Relaxed crystal structures

ReBeP (I4mm), relaxed in r2SCAN:
{"group": "I4mm", "cell": {"a": 3.016, "c": 7.445}, "sites": [["Re", "2a", 0, 0, 0], ["Be", "2a", 0, 0, 0.3279], ["P", "2a", 0, 0, 0.662]]}

RePS (Pmn21), relaxed in r2SCAN:
{"group": "Pmn2_1", "cell": {"a": 3.041, "b": 5.084, "c": 5.912}, "sites": [["Re", "2a", 0, 0.246, 0], ["P", "2a", 0, 0.4234, 0.3606], ["S", "2a", 0, 0.0835, 0.6183]]}

ReCN (P63mc), relaxed in r2SCAN:
{"group": "P6_3mc", "cell": {"a": 2.879, "c": 7.796}, "sites": [["Re", "2b", "1/3", "2/3", 0], ["C", "2a", 0, 0, 0.1633], ["N", "2a", 0, 0, 0.3426]]}
